Relaxed structures: P-3m1 MgAl2C2(10-11) on F-43m ZnS(110)

5 cells of MgAl2C2(10-11) on 5 of ZnS(110), with [11-2-3] along [1-1-2]; the film is strained by −1.3% and −4.9% in the plane and +3.3% along its normal. The learned potential PET-MAD placed the film on the substrate, for up to three pairs of terminations. DFT then relaxed up to 6 Å on each side of the interface, with the rest of the substrate held and the rest of the film rigid, and the same atoms of each slab alone.

The interface (70 Al, 70 C, 35 Mg, 50 S and 50 Zn atoms), relaxed in r2SCAN+rVV10:
275
Lattice="3.7975 5.3705 0 -11.3925 10.7409 0 0 0 50.4" pbc="T T F"
S -3.799 4.121 6.805
S -0.002 4.121 6.805
S -7.597 9.491 6.805
S -3.799 9.491 6.805
S -7.597 14.861 6.805
Zn -1.902 3.067 7.371
Zn 1.896 3.067 7.371
Zn -5.699 8.438 7.371
Zn -1.902 8.438 7.371
Zn -5.699 13.809 7.371
Zn -3.796 5.366 8.746
Zn 0.002 5.366 8.746
Zn -7.593 10.737 8.746
Zn -3.796 10.737 8.746
Zn -7.593 16.107 8.746
S -5.695 6.714 8.847
S -1.898 6.714 8.847
S 1.9 6.714 8.847
S -9.493 12.084 8.847
S -5.695 12.084 8.847
S -3.796 4.047 10.704
S 0.001 4.047 10.704
S -7.594 9.418 10.704
S -3.796 9.418 10.704
S -7.594 14.788 10.704
Zn -1.898 2.696 10.753
Zn 1.9 2.696 10.753
Zn -5.695 8.066 10.753
Zn -1.898 8.066 10.753
Zn -5.695 13.437 10.753
Zn 0 0 12.624
Zn -3.797 5.37 12.624
Zn 0 5.37 12.624
S -5.696 6.713 12.624
S -1.899 6.713 12.624
S 1.899 6.713 12.624
Zn -7.595 10.741 12.624
Zn -3.797 10.741 12.624
S -9.494 12.084 12.624
S -5.696 12.084 12.624
Zn -1.899 2.685 14.523
Zn 1.899 2.685 14.523
S -3.797 4.028 14.523
S 0 4.028 14.523
Zn -5.696 8.056 14.523
Zn -1.899 8.056 14.523
S -7.595 9.398 14.523
S -3.797 9.398 14.523
Zn -5.696 13.426 14.523
S -7.595 14.769 14.523
Zn 0 0 16.422
Zn -3.797 5.37 16.422
Zn 0 5.37 16.422
S -5.696 6.713 16.422
S -1.899 6.713 16.422
S 1.899 6.713 16.422
Zn -7.595 10.741 16.422
Zn -3.797 10.741 16.422
S -9.494 12.084 16.422
S -5.696 12.084 16.422
Zn -1.899 2.685 18.32
Zn 1.899 2.685 18.32
S -3.797 4.028 18.32
S 0 4.028 18.32
Zn -5.696 8.056 18.32
Zn -1.899 8.056 18.32
S -7.595 9.398 18.32
S -3.797 9.398 18.32
Zn -5.696 13.426 18.32
S -7.595 14.769 18.32
Zn -3.814 10.781 20.149
Zn 0.056 5.388 20.182
S -1.905 6.645 20.174
S -5.687 6.684 20.158
S 1.936 6.743 20.21
S -9.478 12.105 20.223
S -5.716 12.095 20.218
Zn -3.807 5.3 20.292
Zn -11.367 10.727 20.298
Zn -7.62 10.738 20.263
Zn -5.764 8.18 21.9
S -3.78 9.329 21.986
Zn -1.79 2.769 22.073
S 0.146 4.045 22.08
Zn -1.916 7.967 22.061
Zn -9.321 13.441 22.126
Zn -5.758 13.488 22.084
S -3.845 3.935 22.219
S -7.629 9.431 22.222
S -7.547 14.912 22.32
Zn -3.827 11.012 23.457
Zn 0.173 5.755 23.596
S -5.689 6.74 23.686
S -1.994 6.433 23.799
S -5.734 12.003 23.906
S 2.044 6.949 23.998
S -9.251 12.107 23.992
Zn -4.128 5.108 24.261
Zn 0.164 0.303 24.479
Zn -7.836 10.31 24.478
Al -4.989 13.141 25.838
Al -2.432 6.046 26.049
Al -5.651 6.976 25.969
Al -8.047 14.252 26.024
Al 0.394 4.793 26.253
C -4.374 5.511 26.426
C -8.091 9.669 26.437
Mg -0.791 2.237 26.521
Mg -9.092 11.867 26.543
C -11.154 10.734 26.593
C 1.568 3.345 26.719
C -1.437 4.5 26.736
Mg 0.187 8.633 26.726
Mg -2.893 9.722 26.693
Mg -5.848 10.741 26.662
C -3.678 11.933 26.67
C -6.757 12.993 26.702
C -5.037 8.69 26.921
C 1.053 6.53 27.082
C -1.931 7.709 27.093
Al -6.89 8.436 27.54
Al -9.855 9.461 27.473
Al 2.355 5.216 27.679
Al -3.75 7.46 27.683
Al -0.734 6.366 27.827
Al 1.412 2.947 28.638
Al -4.615 5.135 28.575
Al -3.885 11.58 28.611
Al -6.948 12.617 28.601
Al -1.583 4.056 28.664
C -0.36 2.724 29.43
C -3.399 3.824 29.391
Mg -4.897 9.158 29.426
C -2.634 10.277 29.373
C -5.699 11.32 29.392
C -8.733 12.371 29.41
Mg 1.295 7.002 29.508
C -7.035 8.091 29.549
Mg -1.794 8.118 29.495
C -6.223 14.535 29.512
C 2.166 4.848 29.635
C -3.986 6.965 29.575
Mg -7.878 10.228 29.635
Mg -10.867 11.296 29.649
C -0.91 5.925 29.723
Al -2.744 5.641 30.342
Al -5.793 6.716 30.304
Al -5.036 13.156 30.298
Al -8.03 14.219 30.31
Al 0.333 4.569 30.351
Al -3.579 3.436 31.339
Al -2.819 9.885 31.33
Al -5.841 10.958 31.348
Al -0.543 2.38 31.367
Al -8.886 12.051 31.374
C 0.687 1.023 32.077
C 1.447 7.468 32.077
C -1.591 8.542 32.077
C -4.63 9.616 32.077
C -7.667 10.69 32.077
Mg 2.312 5.297 32.189
Mg -0.726 6.371 32.189
Mg -3.764 7.445 32.189
Mg -6.802 8.519 32.189
Mg -9.84 9.594 32.189
C 0.14 4.202 32.302
C -2.898 5.276 32.302
C -5.936 6.35 32.302
C -5.177 12.795 32.302
C -8.215 13.869 32.302
Al 1.363 2.852 33.034
Al -1.675 3.926 33.034
Al -4.713 5 33.034
Al -3.954 11.445 33.034
Al -6.992 12.519 33.034
Al 1.278 7.076 34.032
Al -1.76 8.15 34.032
Al -4.798 9.224 34.032
Al -7.836 10.298 34.032
Al -10.874 11.372 34.032
C 2.501 5.726 34.764
C -0.537 6.8 34.764
C -3.575 7.874 34.764
C -6.613 8.948 34.764
C -9.651 10.022 34.764
Mg 0.329 4.63 34.876
Mg -2.709 5.704 34.876
Mg -5.747 6.778 34.876
Mg -4.988 13.222 34.876
Mg -8.026 14.296 34.876
C 1.194 2.46 34.989
C -1.844 3.534 34.989
C -4.882 4.609 34.989
C -4.122 11.053 34.989
C -7.16 12.127 34.989
Al -0.621 2.185 35.72
Al 0.139 8.629 35.72
Al -2.899 9.704 35.72
Al -5.937 10.778 35.72
Al -8.975 11.852 35.72
Al 2.333 5.334 36.719
Al -0.705 6.408 36.719
Al -3.743 7.482 36.719
Al -6.781 8.556 36.719
Al -9.819 9.63 36.719
C 0.517 5.058 37.451
C -2.521 6.132 37.451
C -5.559 7.207 37.451
C -8.597 8.281 37.451
C -7.837 14.725 37.451
Mg 1.383 2.888 37.562
Mg -1.655 3.962 37.562
Mg -4.693 5.036 37.562
Mg -3.934 11.481 37.562
Mg -6.972 12.555 37.562
C -0.79 1.793 37.676
C -0.03 8.237 37.676
C -3.068 9.312 37.676
C -6.106 10.386 37.676
C -9.144 11.46 37.676
Al 1.193 6.888 38.407
Al -1.845 7.962 38.407
Al -4.883 9.036 38.407
Al -7.921 10.11 38.407
Al -10.959 11.184 38.407
Al 0.354 4.697 39.421
Al -2.684 5.771 39.421
Al -5.722 6.845 39.421
Al -4.962 13.289 39.421
Al -8 14.363 39.421
C 1.572 3.327 40.108
C -1.466 4.401 40.108
C -4.504 5.475 40.108
C -3.745 11.92 40.108
C -6.783 12.994 40.108
Mg -0.599 2.24 40.199
Mg 0.16 8.684 40.199
Mg -2.878 9.758 40.199
Mg -5.916 10.832 40.199
Mg -8.954 11.906 40.199
C 1.021 6.519 40.365
C -2.017 7.593 40.365
C -5.055 8.667 40.365
C -8.093 9.741 40.365
C -11.131 10.815 40.365
Al 2.256 5.204 41.157
Al -0.781 6.278 41.157
Al -3.819 7.353 41.157
Al -6.857 8.427 41.157
Al -9.895 9.501 41.157
Al 1.375 2.887 42.034
Al -1.663 3.961 42.034
Al -4.701 5.035 42.034
Al -3.941 11.48 42.034
Al -6.979 12.554 42.034
C -0.397 2.718 42.849
C -3.435 3.792 42.849
C -2.675 10.237 42.849
C -5.713 11.311 42.849
C -8.751 12.385 42.849
C 2.075 4.831 43.134
C -0.963 5.905 43.134
C -4.001 6.979 43.134
Mg 1.274 7.079 43.149
C -7.039 8.053 43.134
Mg -1.764 8.153 43.149
Mg -4.802 9.227 43.149
Mg -7.84 10.301 43.149
Mg -10.878 11.375 43.149
C -6.279 14.498 43.134
Al 0.232 4.466 43.613
Al -2.806 5.54 43.613
Al -5.844 6.614 43.613
Al -5.084 13.059 43.613
Al -8.122 14.133 43.613

The strained slab of P-3m1 MgAl2C2(10-11) alone (70 Al, 70 C and 35 Mg atoms), relaxed in r2SCAN+rVV10:
175
Lattice="3.7975 5.3705 0 -11.3925 10.7409 0 0 0 30.72" pbc="T T F"
Al 0.434 4.805 6.619
Al -2.604 5.879 6.619
Al -5.642 6.953 6.619
Al -4.882 13.398 6.619
Al -7.92 14.472 6.619
Mg -0.609 2.191 7.106
C 1.628 3.363 7.105
C -1.41 4.437 7.105
C -4.447 5.511 7.106
Mg 0.151 8.636 7.106
Mg -2.888 9.71 7.106
Mg -5.926 10.784 7.106
Mg -8.963 11.858 7.106
C -3.688 11.956 7.106
C -6.726 13.029 7.105
C 1.066 6.555 7.388
C -1.973 7.63 7.388
C -5.011 8.704 7.388
C -8.049 9.778 7.388
C -11.087 10.852 7.388
Al 2.33 5.308 8.192
Al -0.708 6.382 8.192
Al -3.746 7.456 8.192
Al -6.785 8.53 8.192
Al -9.822 9.605 8.192
Al 1.447 2.992 9.089
Al -1.591 4.066 9.089
Al -4.629 5.14 9.089
Al -3.87 11.585 9.089
Al -6.908 12.659 9.089
C -0.353 2.757 9.877
C -3.391 3.831 9.877
C -2.631 10.275 9.877
C -5.669 11.349 9.877
C -8.707 12.423 9.877
Mg 1.267 7.035 10.04
Mg -1.771 8.11 10.04
Mg -4.809 9.184 10.04
Mg -7.847 10.258 10.04
Mg -10.885 11.332 10.04
C 2.131 4.867 10.113
C -0.907 5.941 10.113
C -3.944 7.015 10.113
C -6.983 8.089 10.113
C -6.223 14.534 10.113
Al 0.314 4.576 10.813
Al -2.724 5.65 10.813
Al -5.762 6.724 10.813
Al -5.003 13.169 10.813
Al -8.041 14.243 10.813
Al -0.525 2.389 11.838
Al -3.563 3.463 11.838
Al -2.804 9.907 11.838
Al -5.841 10.981 11.838
Al -8.879 12.056 11.838
C 0.697 1.035 12.559
C 1.456 7.48 12.559
C -1.582 8.554 12.559
C -4.62 9.628 12.559
C -7.658 10.702 12.559
Mg 2.322 5.309 12.671
Mg -0.716 6.383 12.671
Mg -3.754 7.458 12.671
Mg -6.792 8.532 12.671
Mg -9.83 9.606 12.671
C 0.149 4.214 12.784
C -2.889 5.288 12.784
C -5.927 6.362 12.784
C -5.167 12.807 12.784
C -8.205 13.881 12.784
Al 1.372 2.865 13.516
Al -1.666 3.939 13.516
Al -4.704 5.013 13.516
Al -3.944 11.457 13.516
Al -6.982 12.531 13.516
Al 1.288 7.088 14.515
Al -1.75 8.162 14.515
Al -4.788 9.236 14.515
Al -7.826 10.31 14.515
Al -10.864 11.384 14.515
C 2.51 5.738 15.246
C -0.528 6.812 15.246
C -3.566 7.886 15.246
C -6.604 8.96 15.246
C -9.642 10.034 15.246
Mg 0.338 4.642 15.358
Mg -2.7 5.716 15.358
Mg -5.738 6.79 15.358
Mg -4.979 13.235 15.358
Mg -8.016 14.309 15.358
C 1.204 2.473 15.471
C -1.834 3.547 15.471
C -4.872 4.621 15.471
C -4.113 11.066 15.471
C -7.151 12.14 15.471
Al -0.611 2.197 16.203
Al 0.148 8.642 16.203
Al -2.89 9.716 16.203
Al -5.928 10.79 16.203
Al -8.966 11.864 16.203
Al 2.342 5.346 17.201
Al -0.696 6.42 17.201
Al -3.734 7.494 17.201
Al -6.772 8.569 17.201
Al -9.81 9.643 17.201
C 0.527 5.071 17.933
C -2.511 6.145 17.933
C -5.549 7.219 17.933
C -8.587 8.293 17.933
C -7.828 14.737 17.933
Mg 1.392 2.9 18.044
Mg -1.646 3.974 18.044
Mg -4.684 5.048 18.044
Mg -3.924 11.493 18.044
Mg -6.962 12.567 18.044
C -0.78 1.805 18.158
C -0.021 8.25 18.158
C -3.059 9.324 18.158
C -6.097 10.398 18.158
C -9.135 11.472 18.158
Al 1.203 6.9 18.889
Al -1.835 7.974 18.889
Al -4.873 9.048 18.889
Al -7.911 10.122 18.889
Al -10.95 11.197 18.889
Al 0.364 4.709 19.903
Al -2.674 5.783 19.903
Al -5.712 6.857 19.903
Al -4.953 13.302 19.903
Al -7.991 14.376 19.903
C 1.581 3.339 20.59
C -1.457 4.413 20.59
C -4.495 5.487 20.59
C -3.735 11.932 20.59
C -6.773 13.006 20.59
Mg -0.59 2.252 20.68
Mg 0.17 8.696 20.68
Mg -2.868 9.771 20.68
Mg -5.906 10.845 20.68
Mg -8.944 11.919 20.68
C 1.03 6.531 20.847
C -2.008 7.605 20.847
C -5.046 8.679 20.847
C -8.084 9.753 20.847
C -11.122 10.827 20.847
Al 2.266 5.217 21.639
Al -0.772 6.291 21.639
Al -3.81 7.365 21.639
Al -6.848 8.439 21.639
Al -9.886 9.513 21.639
Al 1.385 2.899 22.516
Al -1.653 3.974 22.516
Al -4.691 5.048 22.516
Al -3.932 11.492 22.516
Al -6.97 12.566 22.516
C -0.387 2.731 23.331
C -3.425 3.805 23.331
C -2.666 10.249 23.331
C -5.704 11.323 23.331
C -8.742 12.397 23.331
C 2.085 4.843 23.616
C -0.953 5.917 23.616
C -3.991 6.992 23.616
Mg 1.283 7.091 23.631
C -7.029 8.066 23.616
Mg -1.755 8.165 23.631
Mg -4.793 9.239 23.631
Mg -7.831 10.313 23.631
Mg -10.869 11.387 23.631
C -6.27 14.51 23.616
Al 0.242 4.478 24.095
Al -2.796 5.552 24.095
Al -5.834 6.627 24.095
Al -5.075 13.071 24.095
Al -8.113 14.145 24.095
